Relaxed surfaces of ZnTe (F-43m)

Miller indices refer to the conventional cell with roughly a = 6.1 Å. A slab's termination, or an adsorbate's site, needn't be the most stable one. Unless it was free, the lattice is the bulk crystal's, which may come from another functional.

A (331) slab (11 Te and 11 Zn atoms), relaxed in r2SCAN with the first 10 atoms held:
22
Lattice="4.3239 0 0 2.162 9.4238 0 0 0 28.6394" pbc="T T F"
Te 2.162 2.48 11.339
Zn 4.324 0.992 11.689
Te 4.324 5.952 12.741
Zn 2.162 4.464 13.092
Te 0 0 14.144
Zn 4.324 7.936 14.495
Te 2.162 3.472 15.547
Zn 4.324 1.984 15.898
Te 4.324 6.944 16.95
Zn 2.162 5.456 17.301
Te 2.162 1.567 7.021
Zn 4.324 0.582 7.981
Te 4.324 5.01 8.365
Zn 2.162 3.581 8.761
Te 2.162 8.386 10.03
Zn 4.324 6.843 10.136
Te 4.324 0.882 18.361
Zn 4.324 8.812 18.804
Zn 4.324 3.1 19.557
Te 2.162 4.464 19.895
Zn 2.162 6.817 20.994
Te 4.324 8.132 21.386

A (211) slab (24 Te and 24 Zn atoms), relaxed in r2SCAN with the first 20 atoms held:
48
Lattice="8.6478 0 0 0 10.5914 0 0 0 29.2385" pbc="T T F"
Zn 2.162 0 12.123
Zn 6.486 0 12.123
Te 2.162 7.944 12.123
Te 6.486 7.944 12.123
Te 0 4.413 13.371
Te 4.324 4.413 13.371
Zn 0 7.061 13.371
Zn 4.324 7.061 13.371
Te 2.162 0.883 14.619
Te 6.486 0.883 14.619
Zn 2.162 3.53 14.619
Zn 6.486 3.53 14.619
Zn 0 0 15.867
Zn 4.324 0 15.867
Te 0 7.944 15.867
Te 4.324 7.944 15.867
Te 2.162 4.413 17.116
Te 6.486 4.413 17.116
Zn 2.162 7.061 17.116
Zn 6.486 7.061 17.116
Te 6.486 0.67 6.924
Zn 6.486 2.799 8.141
Te 0.053 7.816 8.184
Te 4.271 7.816 8.184
Zn 4.78 10.234 8.682
Zn 8.192 10.234 8.682
Te 2.162 4.379 9.384
Zn 6.486 7.293 9.489
Zn 2.162 7.03 9.62
Te 6.486 4.568 9.838
Te 0.005 0.939 10.877
Te 4.319 0.939 10.877
Zn 0.171 3.646 10.859
Zn 4.153 3.646 10.859
Te 0.073 0.907 18.353
Te 4.251 0.907 18.353
Zn 4.339 3.589 18.453
Zn 8.633 3.589 18.453
Zn 6.486 10.449 19.023
Te 2.162 8.029 19.593
Te 6.486 7.929 19.678
Zn 2.162 0.153 19.934
Zn 0.094 6.658 20.263
Zn 4.23 6.658 20.263
Te 4.477 4.267 20.986
Te 8.494 4.267 20.986
Zn 2.162 3.191 21.463
Te 2.162 0.827 22.334
